Relaxed structures from a DFT study of these cases:
- H2 adsorbed on a full inhibitor layer of ethanol (bound by EtOH → C2H5O* + ½ H2; 6.7 per nm²) on bare TiN(100)
- the reaction C2H5O* + H2 → EtOH + H* at a full inhibitor layer of ethanol (bound by EtOH → C2H5O* + ½ H2; 6.7 per nm²) on bare TiN(100)

They can include metastable forms and reference structures, such as a clean host or a free molecule. Learned potentials proposed many of the starting structures, and made any amorphous part.

A slab (C22H56N80O11Ti80), relaxed in r2SCAN+rVV10 with the first 80 atoms held:
249
Lattice="13.3585 0 0 0 13.3585 0 0 0 27.5" pbc="T T F"
N 0 0 6
N 6.679 0 6
Ti 4.676 0.668 6
Ti 11.355 0.668 6
N 2.672 1.336 6
N 9.351 1.336 6
Ti 0.668 2.004 6
Ti 7.347 2.004 6
N 5.343 2.672 6
N 12.023 2.672 6
Ti 3.34 3.34 6
Ti 10.019 3.34 6
N 1.336 4.008 6
N 8.015 4.008 6
Ti 6.011 4.676 6
Ti 12.691 4.676 6
N 4.008 5.343 6
N 10.687 5.343 6
Ti 2.004 6.011 6
Ti 8.683 6.011 6
N 0 6.679 6
N 6.679 6.679 6
Ti 4.676 7.347 6
Ti 11.355 7.347 6
N 2.672 8.015 6
N 9.351 8.015 6
Ti 0.668 8.683 6
Ti 7.347 8.683 6
N 5.343 9.351 6
N 12.023 9.351 6
Ti 3.34 10.019 6
Ti 10.019 10.019 6
N 1.336 10.687 6
N 8.015 10.687 6
Ti 6.011 11.355 6
Ti 12.691 11.355 6
N 4.008 12.023 6
N 10.687 12.023 6
Ti 2.004 12.691 6
Ti 8.683 12.691 6
Ti 0 0 8.112
Ti 6.679 0 8.112
N 4.676 0.668 8.112
N 11.355 0.668 8.112
Ti 2.672 1.336 8.112
Ti 9.351 1.336 8.112
N 0.668 2.004 8.112
N 7.347 2.004 8.112
Ti 5.343 2.672 8.112
Ti 12.023 2.672 8.112
N 3.34 3.34 8.112
N 10.019 3.34 8.112
Ti 1.336 4.008 8.112
Ti 8.015 4.008 8.112
N 6.011 4.676 8.112
N 12.691 4.676 8.112
Ti 4.008 5.343 8.112
Ti 10.687 5.343 8.112
N 2.004 6.011 8.112
N 8.683 6.011 8.112
Ti 0 6.679 8.112
Ti 6.679 6.679 8.112
N 4.676 7.347 8.112
N 11.355 7.347 8.112
Ti 2.672 8.015 8.112
Ti 9.351 8.015 8.112
N 0.668 8.683 8.112
N 7.347 8.683 8.112
Ti 5.343 9.351 8.112
Ti 12.023 9.351 8.112
N 3.34 10.019 8.112
N 10.019 10.019 8.112
Ti 1.336 10.687 8.112
Ti 8.015 10.687 8.112
N 6.011 11.355 8.112
N 12.691 11.355 8.112
Ti 4.008 12.023 8.112
Ti 10.687 12.023 8.112
N 2.004 12.691 8.112
N 8.683 12.691 8.112
Ti 4.665 0.638 10.221
Ti 11.347 0.67 10.221
N 9.349 1.335 10.242
Ti 0.671 1.997 10.22
Ti 7.347 1.999 10.229
N 5.346 2.672 10.245
Ti 3.344 3.337 10.222
Ti 10.028 3.373 10.223
N 1.333 4.015 10.236
Ti 12.659 4.642 10.211
Ti 6.021 4.711 10.222
Ti 2.035 6.032 10.215
Ti 8.67 5.978 10.223
N 0.004 6.676 10.237
Ti 4.662 7.32 10.22
Ti 11.339 7.319 10.22
N 9.353 8.015 10.242
Ti 0.711 8.701 10.208
Ti 7.354 8.677 10.226
N 12.019 9.344 10.244
N 5.341 9.354 10.249
Ti 3.318 10.032 10.228
Ti 9.998 10.066 10.207
N 1.334 10.697 10.232
Ti 6.029 11.389 10.225
Ti 12.696 11.354 10.219
Ti 2.031 12.687 10.224
Ti 8.671 12.655 10.226
N 0.006 13.356 10.234
N 6.68 0.006 10.264
N 2.674 1.338 10.254
N 12.02 2.663 10.258
N 8.012 4 10.263
N 4.011 5.338 10.266
N 10.683 5.345 10.264
N 6.68 6.686 10.262
N 2.68 8.022 10.26
N 8.008 10.68 10.269
N 4.013 12.016 10.267
N 10.687 12.028 10.26
Ti 13.352 0.001 12.215
Ti 9.357 1.34 12.21
Ti 5.344 2.668 12.213
Ti 1.332 3.994 12.21
Ti 13.354 6.696 12.204
Ti 9.359 8.017 12.216
Ti 5.348 9.35 12.209
Ti 12.028 9.362 12.214
N 4.674 0.684 12.317
N 11.358 0.672 12.301
N 0.667 2.004 12.294
N 7.348 2.001 12.306
N 3.336 3.331 12.308
N 10.024 3.322 12.311
N 6.015 4.665 12.308
N 12.705 4.675 12.304
N 1.984 6.006 12.311
N 8.682 6.021 12.306
N 4.676 7.364 12.31
N 11.366 7.364 12.332
N 0.65 8.677 12.32
N 7.348 8.683 12.301
N 3.343 10.013 12.314
N 10.036 10.006 12.33
N 6.015 11.341 12.299
N 12.686 11.353 12.31
N 1.992 12.701 12.306
N 8.684 12.697 12.308
Ti 1.319 10.677 12.427
Ti 3.987 5.35 12.546
Ti 10.712 5.336 12.525
Ti 2.668 1.351 12.57
Ti 12.031 2.662 12.592
Ti 8.006 4.006 12.571
Ti 6.691 6.68 12.571
Ti 2.674 8.026 12.564
Ti 8.009 10.667 12.617
Ti 3.996 12.034 12.56
Ti 10.7 12.014 12.561
Ti 6.696 13.353 12.579
H 1.203 10.693 14.176
O 6.669 0.104 14.387
O 2.516 1.317 14.381
O 12.09 2.654 14.387
O 8.041 3.9 14.374
O 3.994 5.188 14.357
O 10.724 5.476 14.356
O 6.656 6.804 14.376
O 2.569 7.942 14.369
O 7.981 10.623 14.395
O 4.019 11.9 14.358
O 10.707 12.204 14.371
H 10.352 7.45 14.742
H 10.651 0.855 14.769
H 4.366 3.242 14.868
H 0.013 4.92 14.924
H 0.657 7.447 14.919
H 4.003 9.927 14.901
H 0.624 0.816 14.994
H 1.177 3.561 15.05
H 6.213 8.674 15.068
H 1.84 12.882 15.097
H 4.911 0.731 15.219
H 6.214 1.94 15.163
H 8.482 2.097 15.226
H 9.779 3.308 15.248
C 4.587 4.262 15.228
H 5.676 4.409 15.209
C 10.184 6.454 15.196
H 4.913 7.467 15.211
H 9.197 13.292 15.215
C 10.296 13.264 15.197
C 1.677 0.596 15.252
C 5.992 0.876 15.346
H 1.933 6.261 15.307
H 9.096 6.308 15.269
C 1.701 7.332 15.276
C 5.996 7.62 15.309
C 4.359 10.898 15.278
C 8.699 3.167 15.37
H 5.454 10.868 15.351
C 0.317 4.058 15.519
C 12.506 3.105 15.642
H 10.24 10.09 15.714
C 8.163 10.649 15.777
H 9.103 8.734 15.883
H 11.667 3.616 16.127
H 8.326 11.684 16.093
C 9.314 9.758 16.188
H 12.77 2.236 16.26
H 7.237 10.309 16.263
H 0.634 4.416 16.502
H 11.918 6.592 16.473
H 2.648 11.173 16.549
C 4.039 4.411 16.634
C 10.841 6.428 16.563
H 1.568 9.012 16.614
C 3.735 11.158 16.635
C 10.858 13.121 16.598
H 11.95 13.081 16.562
C 6.422 0.497 16.749
C 1.949 0.98 16.693
H 2.972 4.188 16.655
C 6.456 7.311 16.721
C 1.826 7.954 16.652
C 8.249 3.605 16.75
H 7.521 7.517 16.844
H 7.488 0.685 16.899
H 2.997 0.796 16.935
H 1.741 2.037 16.868
H 7.183 3.414 16.892
H 8.424 4.673 16.885
H 6.233 12.797 16.931
H 4.185 5.43 16.998
H 10.68 5.464 17.048
H 6.285 6.259 16.953
H 2.853 7.856 17.013
H 4.068 12.113 17.042
H 10.5 12.209 17.078
H 10.563 0.618 17.211
H 10.427 7.207 17.206
H 4.545 3.722 17.316
H 9.442 9.774 17.274
H 4.016 10.366 17.334
H 1.331 0.385 17.369
H 1.162 7.452 17.359
H 5.902 7.92 17.44
H 5.865 1.08 17.487
H 8.8 3.06 17.522
